Relaxed structures from a DFT study of the Σ67 (776)[1-10] symmetric tilt grain boundary in bcc Mo

They can include metastable forms and reference structures, such as a clean host or a free molecule. Learned potentials proposed many of the starting structures, and made any amorphous part.

One form of the boundary (Mo92), relaxed in r2SCAN:
92
Lattice="4.4559 0 0 0 12.8951 0 0 0 25.6004" pbc="T T T"
Mo 2.292 5.139 0.109
Mo 0.062 9.001 0.395
Mo 2.291 12.846 0.682
Mo 0.066 3.794 0.942
Mo 2.29 7.654 1.209
Mo 0.061 11.508 1.505
Mo 2.291 2.453 1.779
Mo 0.063 6.293 1.982
Mo 2.288 10.141 2.313
Mo 0.064 1.122 2.594
Mo 2.297 4.942 2.84
Mo 0.056 8.814 3.112
Mo 2.287 12.651 3.378
Mo 0.061 3.602 3.696
Mo 2.292 7.467 3.926
Mo 0.063 11.28 4.198
Mo 2.294 2.273 4.452
Mo 0.073 6.111 4.53
Mo 2.274 9.891 5.099
Mo 0.055 0.992 5.45
Mo 2.232 4.724 5.715
Mo 0.034 8.633 5.75
Mo 2.291 12.417 5.86
Mo 4.393 5.969 6.919
Mo 2.193 2.185 7.029
Mo 4.452 11.172 7.064
Mo 2.173 7.44 7.329
Mo 4.41 3.443 7.68
Mo 2.154 12.559 8.249
Mo 4.389 8.721 8.327
Mo 2.165 4.832 8.581
Mo 4.392 1.019 8.854
Mo 2.167 10.049 9.083
Mo 4.396 6.204 9.401
Mo 2.172 2.366 9.667
Mo 4.387 11.39 9.939
Mo 2.164 7.57 10.185
Mo 4.395 3.694 10.466
Mo 2.165 12.74 10.797
Mo 4.393 8.9 11
Mo 2.167 5.061 11.274
Mo 4.394 1.206 11.57
Mo 2.162 10.242 11.837
Mo 4.393 6.398 12.097
Mo 2.166 2.554 12.384
Mo 4.392 11.587 12.67
Mo 2.164 7.756 12.909
Mo 4.394 3.894 13.195
Mo 2.165 0.049 13.482
Mo 4.39 9.101 13.743
Mo 2.166 5.241 14.009
Mo 4.395 1.387 14.305
Mo 2.165 10.443 14.579
Mo 4.393 6.602 14.782
Mo 2.167 2.754 15.113
Mo 4.392 11.773 15.394
Mo 2.159 7.953 15.64
Mo 4.399 4.081 15.912
Mo 2.168 0.244 16.179
Mo 4.395 9.293 16.497
Mo 2.164 5.428 16.726
Mo 4.393 1.615 16.998
Mo 4.382 6.784 17.33
Mo 2.162 10.622 17.253
Mo 2.182 3.004 17.899
Mo 4.4 11.903 18.25
Mo 4.421 4.263 18.55
Mo 2.224 8.171 18.515
Mo 2.165 0.478 18.661
Mo 0.063 6.926 19.719
Mo 2.262 10.71 19.83
Mo 0.004 1.723 19.864
Mo 2.283 5.455 20.129
Mo 0.046 9.452 20.48
Mo 2.301 0.336 21.049
Mo 0.066 4.174 21.127
Mo 2.291 8.063 21.381
Mo 0.064 11.876 21.654
Mo 2.289 2.846 21.883
Mo 0.059 6.691 22.201
Mo 2.284 10.529 22.467
Mo 0.069 1.505 22.739
Mo 2.292 5.325 22.985
Mo 0.06 9.201 23.266
Mo 2.291 0.155 23.597
Mo 0.063 3.995 23.8
Mo 2.289 7.835 24.074
Mo 0.062 11.689 24.371
Mo 2.294 2.653 24.637
Mo 0.063 6.497 24.897
Mo 2.29 10.341 25.184
Mo 0.064 1.308 25.471

One form of the boundary (Mo92), relaxed in r2SCAN:
92
Lattice="4.4559 0 0 0 12.8951 0 0 0 25.5923" pbc="T T T"
Mo 4.345 11.587 0.157
Mo 2.121 2.554 0.443
Mo 4.346 6.398 0.73
Mo 2.114 10.242 0.99
Mo 4.349 1.207 1.257
Mo 2.122 5.06 1.552
Mo 4.348 8.899 1.826
Mo 2.119 12.741 2.028
Mo 4.352 3.694 2.362
Mo 2.117 7.569 2.642
Mo 4.338 11.39 2.887
Mo 2.131 2.367 3.161
Mo 4.353 6.203 3.425
Mo 2.122 10.049 3.743
Mo 4.346 1.018 3.978
Mo 2.12 4.833 4.248
Mo 4.342 8.721 4.499
Mo 2.103 12.559 4.577
Mo 4.376 3.446 5.15
Mo 2.134 7.436 5.492
Mo 2.168 2.186 5.796
Mo 4.448 11.173 5.758
Mo 4.351 5.974 5.91
Mo 2.333 12.421 6.96
Mo 2.236 4.726 7.113
Mo 0.06 8.633 7.074
Mo 0.094 0.989 7.379
Mo 2.308 9.893 7.72
Mo 0.125 6.111 8.294
Mo 2.342 2.273 8.371
Mo 0.108 11.281 8.623
Mo 2.338 7.466 8.893
Mo 0.106 3.601 9.127
Mo 2.33 12.651 9.445
Mo 0.097 8.815 9.709
Mo 2.346 4.942 9.983
Mo 0.111 1.121 10.229
Mo 2.332 10.142 10.509
Mo 0.109 6.294 10.842
Mo 2.336 2.452 11.045
Mo 0.106 11.508 11.319
Mo 2.335 7.654 11.613
Mo 0.113 3.794 11.88
Mo 2.337 12.845 12.141
Mo 0.107 9.002 12.427
Mo 2.339 5.139 12.714
Mo 0.111 1.308 12.953
Mo 2.335 10.341 13.24
Mo 0.109 6.497 13.526
Mo 2.341 2.653 13.786
Mo 0.107 11.688 14.053
Mo 2.334 7.835 14.348
Mo 0.108 3.996 14.622
Mo 2.337 0.154 14.825
Mo 0.104 9.201 15.158
Mo 2.339 5.326 15.438
Mo 0.118 1.505 15.683
Mo 2.325 10.528 15.957
Mo 0.102 6.692 16.221
Mo 2.334 2.846 16.539
Mo 0.11 11.877 16.774
Mo 2.336 8.062 17.044
Mo 0.114 4.174 17.296
Mo 2.353 0.336 17.373
Mo 0.08 9.45 17.946
Mo 2.321 5.459 18.288
Mo 0.008 1.722 18.554
Mo 2.288 10.709 18.592
Mo 0.105 6.921 18.706
Mo 2.123 0.474 19.756
Mo 4.396 4.262 19.87
Mo 2.22 8.17 19.909
Mo 4.362 11.907 20.175
Mo 2.148 3.002 20.517
Mo 4.331 6.784 21.09
Mo 2.114 10.622 21.167
Mo 4.348 1.614 21.419
Mo 2.118 5.43 21.689
Mo 4.35 9.294 21.924
Mo 2.126 0.244 22.242
Mo 4.359 4.08 22.506
Mo 2.11 7.953 22.779
Mo 4.345 11.774 23.025
Mo 2.124 2.754 23.305
Mo 4.347 6.601 23.638
Mo 2.12 10.443 23.841
Mo 4.35 1.387 24.115
Mo 2.121 5.241 24.41
Mo 4.342 9.101 24.676
Mo 2.119 0.05 24.937
Mo 4.349 3.893 25.223
Mo 2.117 7.756 25.51

One form of the boundary (Mo94), relaxed in r2SCAN:
94
Lattice="4.4559 0 0 0 12.8951 0 0 0 26.1297" pbc="T T T"
Mo 0 9.29 0.161
Mo 2.228 0.232 0.38
Mo 0 4.063 0.6
Mo 2.228 7.935 0.941
Mo 0 11.778 1.23
Mo 2.228 2.719 1.43
Mo 0 6.581 1.73
Mo 2.228 10.431 2.069
Mo 0 1.361 2.277
Mo 2.228 5.249 2.518
Mo 0 9.095 2.874
Mo 2.228 0.012 3.107
Mo 0 3.868 3.269
Mo 2.228 7.753 3.681
Mo 0 11.567 3.987
Mo 2.228 2.516 4.14
Mo 0 6.423 4.429
Mo 2.228 10.2 4.839
Mo 0 1.162 5.035
Mo 2.228 5.047 5.19
Mo 0 8.858 5.614
Mo 2.228 12.712 5.693
Mo 0 3.735 5.778
Mo 2.228 7.51 6.531
Mo 2.228 2.188 6.911
Mo 0 11.18 6.93
Mo 0 6.074 6.997
Mo 0 3.215 8.089
Mo 2.228 12.308 8.11
Mo 0 8.529 8.254
Mo 2.228 4.68 8.42
Mo 0 0.724 8.825
Mo 2.228 9.752 8.929
Mo 0 5.94 9.496
Mo 2.228 2.05 9.708
Mo 0 11.126 9.845
Mo 2.228 7.306 10.119
Mo 0 3.443 10.558
Mo 2.228 12.447 10.721
Mo 0 8.65 10.93
Mo 2.228 4.78 11.304
Mo 0 0.903 11.564
Mo 2.228 9.972 11.746
Mo 0 6.138 12.099
Mo 2.228 2.254 12.385
Mo 0 11.322 12.598
Mo 2.228 7.486 12.86
Mo 0 3.605 13.225
Mo 2.228 12.663 13.444
Mo 0 8.832 13.665
Mo 2.228 4.96 14.006
Mo 0 1.117 14.294
Mo 2.228 10.176 14.495
Mo 0 6.314 14.795
Mo 2.228 2.464 15.133
Mo 0 11.534 15.342
Mo 2.228 7.646 15.583
Mo 0 3.8 15.938
Mo 2.228 12.883 16.172
Mo 0 9.027 16.334
Mo 2.228 5.142 16.746
Mo 0 1.328 17.051
Mo 2.228 10.379 17.204
Mo 0 6.472 17.494
Mo 2.228 2.695 17.904
Mo 0 11.734 18.099
Mo 2.228 7.848 18.255
Mo 0 4.037 18.679
Mo 2.228 0.183 18.757
Mo 0 9.16 18.843
Mo 2.228 5.385 19.596
Mo 0 1.715 19.994
Mo 2.228 10.707 19.975
Mo 0 6.821 20.062
Mo 2.228 0.587 21.175
Mo 0 9.68 21.154
Mo 0 4.366 21.319
Mo 2.228 8.216 21.484
Mo 0 12.171 21.889
Mo 2.228 3.144 21.994
Mo 0 6.955 22.56
Mo 2.228 10.845 22.773
Mo 0 1.769 22.909
Mo 2.228 5.589 23.184
Mo 0 9.452 23.623
Mo 2.228 0.448 23.786
Mo 0 4.245 23.995
Mo 2.228 8.115 24.368
Mo 0 11.992 24.629
Mo 2.228 2.923 24.81
Mo 0 6.757 25.164
Mo 2.228 10.641 25.45
Mo 0 1.573 25.662
Mo 2.228 5.41 25.925

One form of the boundary (Mo186), relaxed in r2SCAN:
186
Lattice="8.9117 0 0 0 12.8951 0 0 0 25.8709" pbc="T T T"
Mo 3.217 5.881 0.207
Mo 7.651 5.878 0.203
Mo 0.98 9.715 0.493
Mo 5.431 9.717 0.489
Mo 3.206 0.672 0.751
Mo 7.658 0.675 0.752
Mo 0.976 4.54 1.031
Mo 5.435 4.543 1.019
Mo 3.203 8.367 1.324
Mo 7.659 8.363 1.293
Mo 0.977 12.206 1.586
Mo 5.426 12.214 1.58
Mo 3.211 3.2 1.829
Mo 7.66 3.198 1.839
Mo 0.985 7.039 2.134
Mo 5.431 7.043 2.139
Mo 3.211 10.862 2.397
Mo 7.665 10.859 2.394
Mo 0.98 1.824 2.596
Mo 5.428 1.832 2.593
Mo 3.212 5.697 2.941
Mo 7.661 5.684 2.958
Mo 0.986 9.53 3.241
Mo 5.418 9.531 3.228
Mo 3.197 0.465 3.457
Mo 7.651 0.47 3.457
Mo 1.008 4.362 3.732
Mo 5.426 4.374 3.746
Mo 7.671 8.173 3.977
Mo 3.209 8.16 4.094
Mo 0.984 11.993 4.332
Mo 5.447 12.014 4.314
Mo 3.206 3.024 4.527
Mo 7.659 2.993 4.54
Mo 1.037 6.82 4.863
Mo 5.374 6.836 4.882
Mo 3.21 10.674 5.033
Mo 7.652 10.679 5.042
Mo 0.972 1.657 5.108
Mo 5.405 1.664 5.114
Mo 7.709 5.399 5.72
Mo 3.236 5.549 5.875
Mo 5.435 9.321 6.118
Mo 1.119 9.264 6.227
Mo 3.332 0.245 6.272
Mo 7.795 0.229 6.272
Mo 1.053 4.117 6.318
Mo 5.467 4.132 6.338
Mo 7.666 7.946 6.418
Mo 1.23 1.425 7.464
Mo 5.713 1.419 7.464
Mo 3.411 10.536 7.52
Mo 1.149 6.685 7.64
Mo 7.914 10.528 7.557
Mo 5.637 6.63 7.655
Mo 3.467 2.837 7.869
Mo 7.914 2.888 7.872
Mo 1.223 11.815 8.232
Mo 5.676 11.79 8.195
Mo 3.426 7.945 8.296
Mo 1.255 4.174 8.85
Mo 7.986 7.971 8.769
Mo 5.73 4.145 8.874
Mo 3.478 0.274 9.094
Mo 7.932 0.263 9.111
Mo 1.277 9.341 9.325
Mo 5.672 9.314 9.255
Mo 3.473 5.52 9.514
Mo 7.932 5.472 9.635
Mo 1.245 1.648 9.94
Mo 5.702 1.635 9.939
Mo 3.473 10.648 10.122
Mo 7.913 10.679 10.171
Mo 1.291 6.828 10.411
Mo 5.672 6.839 10.381
Mo 3.481 3.005 10.699
Mo 7.943 2.991 10.711
Mo 1.253 12.015 10.971
Mo 5.696 12.003 10.96
Mo 3.483 8.16 11.19
Mo 7.929 8.173 11.293
Mo 1.262 4.335 11.516
Mo 5.694 4.335 11.519
Mo 3.478 0.472 11.777
Mo 7.934 0.481 11.791
Mo 1.258 9.523 12.048
Mo 5.694 9.516 12.038
Mo 3.488 5.676 12.323
Mo 7.927 5.672 12.327
Mo 1.257 1.824 12.624
Mo 5.707 1.828 12.622
Mo 3.477 10.86 12.849
Mo 7.933 10.874 12.863
Mo 1.261 7.017 13.138
Mo 5.695 7.014 13.142
Mo 3.481 3.178 13.425
Mo 7.932 3.18 13.429
Mo 1.254 12.22 13.687
Mo 5.706 12.223 13.686
Mo 3.476 8.352 13.954
Mo 7.936 8.356 13.966
Mo 1.253 4.532 14.228
Mo 5.709 4.528 14.26
Mo 3.485 0.681 14.516
Mo 7.935 0.689 14.522
Mo 1.252 9.697 14.775
Mo 5.701 9.695 14.765
Mo 3.481 5.852 15.075
Mo 7.926 5.856 15.07
Mo 1.247 2.036 15.329
Mo 5.701 2.033 15.332
Mo 3.483 11.063 15.528
Mo 7.932 11.071 15.531
Mo 1.251 7.211 15.894
Mo 5.7 7.198 15.877
Mo 3.493 3.364 16.163
Mo 7.925 3.365 16.177
Mo 1.261 12.425 16.393
Mo 5.714 12.43 16.392
Mo 3.486 8.521 16.682
Mo 7.904 8.533 16.667
Mo 1.24 4.722 16.912
Mo 5.702 4.736 17.03
Mo 3.465 0.881 17.249
Mo 7.928 0.902 17.267
Mo 1.253 9.902 17.476
Mo 5.705 9.872 17.463
Mo 3.538 6.059 17.817
Mo 7.874 6.075 17.799
Mo 1.26 2.216 17.978
Mo 5.702 2.221 17.968
Mo 3.507 11.231 18.049
Mo 7.939 11.238 18.043
Mo 1.203 7.497 18.656
Mo 5.676 7.346 18.81
Mo 3.477 3.574 19.054
Mo 7.793 3.631 19.163
Mo 1.117 12.666 19.207
Mo 5.58 12.65 19.208
Mo 3.444 8.763 19.274
Mo 7.859 8.778 19.253
Mo 1.246 4.949 19.353
Mo 3.199 11.476 20.399
Mo 7.682 11.47 20.399
Mo 0.998 2.368 20.492
Mo 5.501 2.359 20.456
Mo 7.762 6.211 20.575
Mo 3.275 6.265 20.59
Mo 0.998 10.007 20.807
Mo 5.444 10.058 20.805
Mo 3.236 1.105 21.131
Mo 7.689 1.08 21.167
Mo 5.486 4.95 21.231
Mo 0.926 4.924 21.704
Mo 7.656 8.721 21.785
Mo 3.182 8.75 21.809
Mo 0.979 12.633 22.046
Mo 5.434 12.621 22.03
Mo 3.239 3.581 22.19
Mo 7.634 3.554 22.261
Mo 5.439 7.375 22.45
Mo 0.98 7.424 22.571
Mo 7.667 11.247 22.875
Mo 3.209 11.26 22.875
Mo 0.999 2.216 23.107
Mo 5.439 2.247 23.058
Mo 3.24 6.056 23.316
Mo 7.621 6.067 23.347
Mo 0.968 9.904 23.646
Mo 5.43 9.89 23.634
Mo 3.216 0.892 23.895
Mo 7.659 0.88 23.906
Mo 5.428 4.735 24.125
Mo 0.983 4.722 24.229
Mo 3.218 8.56 24.454
Mo 7.65 8.561 24.451
Mo 0.977 12.414 24.726
Mo 5.433 12.423 24.712
Mo 3.218 3.379 24.973
Mo 7.654 3.373 24.983
Mo 0.985 7.223 25.263
Mo 5.423 7.22 25.259
Mo 3.204 11.067 25.558
Mo 7.655 11.071 25.559
Mo 0.979 2.021 25.799
Mo 5.434 2.035 25.784

One form of the boundary (Mo92), relaxed in r2SCAN:
92
Lattice="4.4559 0 0 0 12.8951 0 0 0 25.5927" pbc="T T T"
Mo 2.228 2.549 0.119
Mo 0 6.39 0.384
Mo 2.228 10.24 0.664
Mo 0 1.217 0.953
Mo 2.228 5.037 1.213
Mo 0 8.898 1.478
Mo 2.228 12.757 1.755
Mo 0 3.697 2.028
Mo 2.228 7.547 2.3
Mo 0 11.395 2.565
Mo 2.228 2.369 2.821
Mo 0 6.196 3.014
Mo 2.228 10.028 3.397
Mo 0 1.09 3.754
Mo 2.228 4.781 4.034
Mo 0 8.697 4.196
Mo 2.228 12.516 4.356
Mo 2.228 7.363 5.068
Mo 0 11.205 5.289
Mo 2.228 2.156 5.39
Mo 0 5.968 5.446
Mo 0 3.379 6.054
Mo 2.228 9.826 6.179
Mo 0 8.603 6.842
Mo 2.228 12.415 6.786
Mo 2.228 4.758 6.943
Mo 0 0.915 7.164
Mo 0 6.068 7.877
Mo 2.228 2.249 8.036
Mo 0 11.229 8.198
Mo 2.228 7.538 8.479
Mo 0 3.581 8.836
Mo 2.228 12.643 9.218
Mo 0 8.817 9.411
Mo 2.228 4.947 9.667
Mo 0 1.1 9.932
Mo 2.228 10.145 10.204
Mo 0 6.31 10.477
Mo 2.228 2.451 10.755
Mo 0 11.485 11.019
Mo 2.228 7.665 11.28
Mo 0 3.792 11.569
Mo 2.228 12.838 11.848
Mo 0 8.997 12.113
Mo 2.228 5.156 12.365
Mo 0 1.291 12.664
Mo 2.228 10.346 12.915
Mo 0 6.505 13.181
Mo 2.228 2.656 13.46
Mo 0 11.678 13.749
Mo 2.228 7.858 14.01
Mo 0 3.997 14.274
Mo 2.228 0.138 14.552
Mo 0 9.198 14.824
Mo 2.228 5.348 15.096
Mo 0 1.501 15.362
Mo 2.228 10.526 15.618
Mo 0 6.699 15.811
Mo 2.228 2.867 16.193
Mo 0 11.805 16.55
Mo 2.228 8.114 16.83
Mo 0 4.198 16.992
Mo 2.228 0.38 17.152
Mo 2.228 5.532 17.864
Mo 0 1.69 18.085
Mo 0 6.927 18.242
Mo 2.228 10.739 18.186
Mo 0 9.516 18.85
Mo 2.228 3.069 18.975
Mo 2.228 0.48 19.583
Mo 0 4.292 19.639
Mo 2.228 8.137 19.74
Mo 0 11.98 19.961
Mo 0 6.827 20.673
Mo 2.228 10.646 20.833
Mo 0 1.666 20.995
Mo 2.228 5.357 21.275
Mo 0 9.314 21.632
Mo 2.228 0.252 22.014
Mo 0 4.078 22.207
Mo 2.228 7.948 22.463
Mo 0 11.796 22.729
Mo 2.228 2.75 23.001
Mo 0 6.585 23.273
Mo 2.228 10.444 23.551
Mo 0 1.41 23.815
Mo 2.228 5.23 24.076
Mo 0 9.103 24.365
Mo 2.228 0.057 24.644
Mo 0 3.898 24.91
Mo 2.228 7.739 25.161
Mo 0 11.604 25.46

The cleaved cell (Mo92), relaxed in r2SCAN:
92
Lattice="4.4559 0 0 0 12.8951 0 0 0 38.5923" pbc="T T F"
Mo 2.293 12.463 7.046
Mo 0.065 8.616 7.307
Mo 2.293 4.815 7.562
Mo 0.064 0.891 7.715
Mo 2.293 9.961 7.947
Mo 0.066 6.114 8.213
Mo 2.293 2.31 8.434
Mo 0.065 11.326 8.601
Mo 2.293 7.466 8.863
Mo 0.064 3.582 9.118
Mo 2.293 12.659 9.483
Mo 0.065 8.801 9.747
Mo 2.294 4.97 10.023
Mo 0.066 1.099 10.274
Mo 2.294 10.151 10.559
Mo 0.067 6.297 10.834
Mo 2.294 2.465 11.1
Mo 0.066 11.499 11.392
Mo 2.294 7.649 11.677
Mo 0.067 3.794 11.935
Mo 2.294 12.846 12.221
Mo 0.066 8.996 12.494
Mo 2.295 5.157 12.773
Mo 0.067 1.313 13.034
Mo 2.295 10.342 13.318
Mo 0.068 6.496 13.586
Mo 2.297 2.661 13.854
Mo 0.066 11.687 14.123
Mo 2.294 7.835 14.413
Mo 0.066 4 14.679
Mo 2.295 0.152 14.891
Mo 0.065 9.195 15.212
Mo 2.296 5.323 15.488
Mo 0.073 1.505 15.741
Mo 2.29 10.528 16.016
Mo 0.064 6.686 16.274
Mo 2.292 2.843 16.583
Mo 0.067 11.871 16.827
Mo 2.295 8.054 17.094
Mo 0.069 4.173 17.346
Mo 2.304 0.338 17.445
Mo 0.052 9.449 18
Mo 2.288 5.444 18.373
Mo 0.002 1.715 18.631
Mo 2.263 10.697 18.672
Mo 0.065 6.92 18.755
Mo 2.164 0.473 19.837
Mo 4.422 4.249 19.92
Mo 2.227 8.162 19.961
Mo 4.397 11.892 20.22
Mo 2.178 3.001 20.593
Mo 4.381 6.786 21.147
Mo 2.16 10.62 21.246
Mo 4.39 1.607 21.499
Mo 2.162 5.423 21.766
Mo 4.393 9.29 22.009
Mo 2.165 0.239 22.318
Mo 4.395 4.081 22.576
Mo 2.156 7.953 22.851
Mo 4.389 11.77 23.105
Mo 2.164 2.748 23.38
Mo 4.39 6.6 23.701
Mo 2.163 10.447 23.914
Mo 4.391 1.388 24.179
Mo 2.163 5.239 24.469
Mo 4.388 9.109 24.739
Mo 2.162 0.048 25.006
Mo 4.391 3.895 25.275
Mo 2.162 7.761 25.558
Mo 4.39 11.604 25.819
Mo 2.163 2.549 26.099
Mo 4.391 6.398 26.372
Mo 2.162 10.241 26.657
Mo 4.391 1.202 26.916
Mo 2.163 5.051 27.2
Mo 4.392 8.913 27.493
Mo 2.163 12.744 27.758
Mo 4.391 3.704 28.034
Mo 2.163 7.547 28.318
Mo 4.391 11.417 28.569
Mo 2.164 2.354 28.846
Mo 4.392 6.211 29.109
Mo 2.165 10.03 29.475
Mo 4.392 1.018 29.729
Mo 2.164 4.878 29.991
Mo 4.392 8.757 30.159
Mo 2.163 12.561 30.379
Mo 4.392 3.513 30.645
Mo 2.165 7.338 30.878
Mo 4.392 11.263 31.03
Mo 2.164 2.168 31.286
Mo 4.392 6.016 31.546

The cleaved cell (Mo92), relaxed in r2SCAN:
92
Lattice="4.4559 0 0 0 12.8951 0 0 0 38.5923" pbc="T T F"
Mo 2.286 4.803 6.786
Mo 0.057 0.958 7.036
Mo 2.284 10.039 7.284
Mo 0.058 6.121 7.448
Mo 2.286 2.299 7.679
Mo 0.057 11.339 7.94
Mo 2.286 7.535 8.174
Mo 0.058 3.665 8.33
Mo 2.284 12.693 8.581
Mo 0.056 8.812 8.852
Mo 2.286 4.993 9.225
Mo 0.058 1.138 9.473
Mo 2.285 10.198 9.746
Mo 0.058 6.328 10.018
Mo 2.286 2.494 10.288
Mo 0.057 11.528 10.55
Mo 2.286 7.688 10.837
Mo 0.058 3.827 11.135
Mo 2.286 12.881 11.397
Mo 0.058 9.027 11.662
Mo 2.287 5.178 11.977
Mo 0.058 1.338 12.222
Mo 2.286 10.38 12.491
Mo 0.059 6.534 12.768
Mo 2.288 2.684 13.057
Mo 0.057 11.718 13.312
Mo 2.286 7.879 13.596
Mo 0.058 4.03 13.873
Mo 2.286 0.185 14.089
Mo 0.056 9.23 14.406
Mo 2.287 5.359 14.681
Mo 0.062 1.532 14.937
Mo 2.281 10.561 15.196
Mo 0.056 6.718 15.46
Mo 2.285 2.872 15.782
Mo 0.058 11.905 16.011
Mo 2.287 8.087 16.279
Mo 0.061 4.207 16.539
Mo 2.292 0.358 16.635
Mo 0.045 9.477 17.163
Mo 2.282 5.481 17.554
Mo 0.004 1.747 17.822
Mo 0.059 6.96 17.944
Mo 2.259 10.727 17.854
Mo 2.177 0.509 19.03
Mo 4.43 4.276 19.118
Mo 2.229 8.202 19.155
Mo 4.411 11.918 19.397
Mo 2.189 3.029 19.786
Mo 4.394 6.804 20.333
Mo 2.176 10.649 20.429
Mo 4.404 1.633 20.694
Mo 2.175 5.446 20.962
Mo 4.408 9.32 21.188
Mo 2.179 0.261 21.509
Mo 4.408 4.102 21.772
Mo 2.17 7.977 22.036
Mo 4.404 11.793 22.301
Mo 2.177 2.773 22.579
Mo 4.404 6.62 22.89
Mo 2.177 10.472 23.111
Mo 4.405 1.414 23.374
Mo 2.176 5.26 23.66
Mo 4.401 9.122 23.927
Mo 2.176 0.082 24.207
Mo 4.404 3.917 24.477
Mo 2.176 7.767 24.737
Mo 4.404 11.641 25.016
Mo 2.176 2.58 25.302
Mo 4.404 6.417 25.569
Mo 2.175 10.268 25.817
Mo 4.404 1.229 26.125
Mo 2.176 5.075 26.399
Mo 4.404 8.929 26.623
Mo 2.176 12.783 26.954
Mo 4.404 3.725 27.239
Mo 2.176 7.584 27.483
Mo 4.403 11.432 27.762
Mo 2.176 2.373 28.054
Mo 4.404 6.231 28.318
Mo 2.176 10.066 28.558
Mo 4.404 1.055 28.943
Mo 2.176 4.873 29.207
Mo 4.404 8.759 29.388
Mo 2.176 12.606 29.643
Mo 4.404 3.548 29.86
Mo 2.177 7.357 30.17
Mo 4.403 11.272 30.336
Mo 2.176 2.231 30.518
Mo 4.405 6.075 30.837
Mo 2.175 9.852 31.097
Mo 4.406 8.59 31.807
